Relaxed surfaces of LaOsGe2 (P21/m)

Miller indices refer to the conventional cell with roughly a = 4.6 Å, b = 4.5 Å, c = 8.5 Å, beta = 103.8°. A slab's termination, or an adsorbate's site, needn't be the most stable one. Unless it was free, the lattice is the bulk crystal's, which may come from another functional.

A (100) slab (8 Ge, 4 La and 4 Os atoms), relaxed in RPBE:
16
Lattice="4.5061 0 0 0 8.5982 0 0 0 23.5458" pbc="T T F"
Ge 3.38 3.046 8.105
La 1.127 5.662 8.135
Ge 1.127 0.201 9.098
Os 1.127 2.653 9.073
Ge 3.38 7.319 9.852
Os 3.38 4.822 10.003
Ge 1.127 4.066 11.026
La 3.38 1.651 11.242
La 1.127 6.947 12.304
Ge 3.38 4.532 12.52
Os 1.127 3.776 13.543
Ge 1.127 1.279 13.694
Ge 3.38 8.397 14.448
Os 3.38 5.945 14.473
La 3.38 2.936 15.41
Ge 1.127 5.552 15.441

A (100) slab with C added as an adsorbate (1 C, 16 Ge, 8 La and 8 Os atoms), relaxed in RPBE with the first 18 atoms held:
33
Lattice="-9.0121 0 0 -4.5061 -8.5982 0 0 0 23.5458" pbc="T T F"
Ge -10.139 -5.552 6.855
Ge -5.633 -5.552 6.855
La -7.886 -2.936 6.885
La -3.38 -2.936 6.885
Ge -12.392 -8.397 7.848
Ge -7.886 -8.397 7.848
Os -7.886 -5.945 7.823
Os -3.38 -5.945 7.823
Ge -5.633 -1.279 8.602
Ge -1.127 -1.279 8.602
Os -10.139 -3.776 8.753
Os -5.633 -3.776 8.753
Ge -7.886 -4.532 9.776
Ge -3.38 -4.532 9.776
La -10.139 -6.947 9.992
La -5.633 -6.947 9.992
La -7.886 -1.651 11.054
La -3.38 -1.651 11.054
Ge -10.14 -4.105 11.31
Ge -5.632 -4.105 11.31
Os -7.886 -4.789 12.321
Ge -12.392 -7.355 12.416
Ge -7.886 -7.361 12.377
Os -3.38 -4.824 12.39
Ge -5.697 -0.242 13.158
Ge -1.062 -0.242 13.158
Os -10.441 -2.761 13.321
Os -5.33 -2.761 13.321
C -3.38 -2.609 13.444
La -10.063 -5.853 14.191
La -5.708 -5.853 14.191
Ge -7.886 -3.092 14.177
Ge -3.38 -3.978 14.957

A (100) slab with C added as an adsorbate (1 C, 16 Ge, 8 La and 8 Os atoms), relaxed in RPBE with the first 18 atoms held:
33
Lattice="-9.0121 0 0 -4.5061 -8.5982 0 0 0 23.5458" pbc="T T F"
Ge -10.139 -5.552 6.855
Ge -5.633 -5.552 6.855
La -7.886 -2.936 6.885
La -3.38 -2.936 6.885
Ge -12.392 -8.397 7.848
Ge -7.886 -8.397 7.848
Os -7.886 -5.945 7.823
Os -3.38 -5.945 7.823
Ge -5.633 -1.279 8.602
Ge -1.127 -1.279 8.602
Os -10.139 -3.776 8.753
Os -5.633 -3.776 8.753
Ge -7.886 -4.532 9.776
Ge -3.38 -4.532 9.776
La -10.139 -6.947 9.992
La -5.633 -6.947 9.992
La -7.886 -1.651 11.054
La -3.38 -1.651 11.054
Ge -10.084 -4.07 11.295
Ge -5.612 -4.09 11.282
Os -7.858 -4.827 12.296
Os -3.349 -4.767 12.344
Ge -12.367 -7.311 12.384
Ge -7.774 -7.319 12.412
Ge -5.67 -0.197 12.968
Os -5.846 -2.651 13.208
Ge -1.11 -0.23 13.231
Os -10.365 -2.775 13.333
La -5.421 -5.593 14.211
Ge -8.043 -3.074 14.208
La -9.968 -5.889 14.311
C -2.658 -4.312 14.286
Ge -3.664 -2.603 14.284

A (100) slab (16 Ge, 8 La and 8 Os atoms), relaxed in RPBE with the first 18 atoms held:
32
Lattice="-9.0121 0 0 -4.5061 -8.5982 0 0 0 23.5458" pbc="T T F"
Ge -10.139 -5.552 6.855
Ge -5.633 -5.552 6.855
La -7.886 -2.936 6.885
La -3.38 -2.936 6.885
Ge -12.392 -8.397 7.848
Ge -7.886 -8.397 7.848
Os -7.886 -5.945 7.823
Os -3.38 -5.945 7.823
Ge -5.633 -1.279 8.602
Ge -1.127 -1.279 8.602
Os -10.139 -3.776 8.753
Os -5.633 -3.776 8.753
Ge -7.886 -4.532 9.776
Ge -3.38 -4.532 9.776
La -10.139 -6.947 9.992
La -5.633 -6.947 9.992
La -7.886 -1.651 11.054
La -3.38 -1.651 11.054
Ge -10.139 -4.069 11.27
Ge -5.633 -4.069 11.27
Os -7.886 -4.819 12.293
Os -3.38 -4.815 12.293
Ge -12.392 -7.313 12.439
Ge -7.886 -7.315 12.453
Os -10.139 -2.652 13.221
Os -5.633 -2.652 13.221
Ge -5.638 -0.194 13.191
Ge -1.121 -0.194 13.191
La -10.141 -5.654 14.168
La -5.63 -5.654 14.168
Ge -7.886 -3.037 14.189
Ge -3.38 -3.036 14.191
